Relaxed crystal structures

NaNi6O12 (P-31m), relaxed in r2SCAN:
{"group": "P-31m", "cell": {"a": 4.825, "c": 10.641}, "sites": [["Na", "1a", 0, 0, 0], ["Ni", "6k", 0.6658, 0, 0.2636], ["O", "6k", 0.33, 0, 0.1727], ["O", "2e", 0, 0, 0.3517], ["O", "4h", "1/3", "2/3", 0.3518]]}

CaNi5O10 (C2/m), relaxed in r2SCAN:
{"group": "C2/m", "cell": {"a": 4.877, "b": 13.991, "c": 5.795, "beta": 108.91}, "sites": [["Ca", "2d", 0, 0.5, 0.5], ["Ni", "2a", 0, 0, 0], ["Ni", "4g", 0, 0.2012, 0], ["Ni", "4g", 0, 0.3982, 0], ["O", "4i", 0.7132, 0, 0.1854], ["O", "8j", 0.7335, 0.2007, 0.1726], ["O", "8j", 0.7463, 0.3946, 0.1795]]}

TlNi4O8 (I4/m), relaxed in r2SCAN:
{"group": "I4/m", "cell": {"a": 9.529, "c": 2.861}, "sites": [["Tl", "2b", 0, 0, 0.5], ["Ni", "8h", 0.3493, 0.1654, 0], ["O", "8h", 0.1536, 0.202, 0], ["O", "8h", 0.5431, 0.1707, 0]]}

Ni4InO8 (R-3m), relaxed in r2SCAN:
{"group": "R-3m", "cell": {"a": 5.684, "c": 15.519}, "sites": [["In", "3b", 0, 0, 0.5], ["Ni", "3a", 0, 0, 0], ["Ni", "9e", 0.5, 0, 0], ["O", "18h", 0.176, 0.352, 0.0671], ["O", "6c", 0, 0, 0.2746]]}

CuNi6O12 (C2/m), relaxed in r2SCAN:
{"group": "C2/m", "cell": {"a": 4.842, "b": 8.395, "c": 9.585, "beta": 102.51}, "sites": [["Cu", "2a", 0, 0, 0], ["Ni", "4i", 0.4007, 0, 0.2632], ["Ni", "8j", 0.8963, 0.1668, 0.2611], ["O", "4i", 0.6924, 0, 0.158], ["O", "8j", 0.1778, 0.1567, 0.1532], ["O", "4i", 0.1126, 0, 0.3639], ["O", "8j", 0.106, 0.3322, 0.3598]]}

CuNi6O12 (P-1), relaxed in r2SCAN:
{"group": "P-1", "cell": {"a": 4.845, "b": 4.819, "c": 9.683, "alpha": 82.45, "beta": 103.16, "gamma": 119}, "sites": [["Cu", "1a", 0, 0, 0], ["Ni", "2i", 0.3852, -0.0018, 0.2622], ["Ni", "2i", 0.0464, 0.3292, 0.2577], ["Ni", "2i", 0.7159, 0.6653, 0.2621], ["O", "2i", 0.676, 0.0029, 0.1592], ["O", "2i", 0.3026, 0.3029, 0.1466], ["O", "2i", 0.0091, 0.6877, 0.1557], ["O", "2i", 0.1157, 0.0174, 0.3638], ["O", "2i", 0.4181, 0.652, 0.357], ["O", "2i", 0.7575, 0.3245, 0.3572]]}

CuNi6O12 (I41/amd), relaxed in r2SCAN:
{"group": "I4_1/amd", "origin": 2, "cell": {"a": 5.609, "c": 24.227}, "sites": [["Cu", "4a", 0, 0.75, 0.125], ["Ni", "8c", 0, 0, 0], ["Ni", "16h", 0, 1.0022, 0.3343], ["O", "16h", 0, 0.0291, 0.0818], ["O", "16h", 0, 0.9705, 0.2578], ["O", "16h", 0, 0.0298, 0.4114]]}

CuNi6O12 (I-4m2), relaxed in r2SCAN:
{"group": "I-4m2", "cell": {"a": 5.617, "c": 23.924}, "sites": [["Cu", "4e", 0, 0, 0.3331], ["Ni", "8i", 0.2462, 0, 0.1231], ["Ni", "8i", 0.2502, 0, 0.4595], ["Ni", "8i", 0.2469, 0, 0.7936], ["O", "8i", 0.2812, 0, 0.0454], ["O", "8i", 0.2761, 0, 0.3806], ["O", "8i", 0.2771, 0, 0.7127], ["O", "8i", 0.2221, 0, 0.2008], ["O", "8i", 0.2193, 0, 0.5369], ["O", "8i", 0.2208, 0, 0.8729]]}

CuNi6O12 (Imm2), relaxed in r2SCAN:
{"group": "Imm2", "cell": {"a": 5.615, "b": 16.979, "c": 7.917}, "sites": [["Cu", "4d", 0, 0.3327, -0.0008], ["Ni", "4c", 0.2463, 0, 0.3748], ["Ni", "8e", 0.2488, 0.3366, 0.3776], ["Ni", "4d", 0, 0.0818, 0.6253], ["Ni", "4d", 0, 0.2528, 0.6249], ["Ni", "4d", 0, 0.4183, 0.6234], ["O", "4c", 0.2789, 0, 0.14], ["O", "8e", 0.2762, 0.335, 0.1389], ["O", "4d", 0, 0.0919, 0.86], ["O", "4d", 0, 0.239, 0.864], ["O", "4d", 0, 0.426, 0.8618], ["O", "4c", 0.2218, 0, 0.6096], ["O", "8e", 0.2233, 0.3378, 0.6113], ["O", "4d", 0, 0.0733, 0.3898], ["O", "4d", 0, 0.2641, 0.3908], ["O", "4d", 0, 0.4094, 0.3891]]}

Ni4GaO8 (I-4m2), relaxed in r2SCAN:
{"group": "I-4m2", "cell": {"a": 5.589, "c": 8.349}, "sites": [["Ni", "8i", 0.2442, 0, 0.3792], ["Ga", "2a", 0, 0, 0], ["O", "8i", 0.2198, 0, 0.6132], ["O", "8i", 0.27, 0, 0.1327]]}
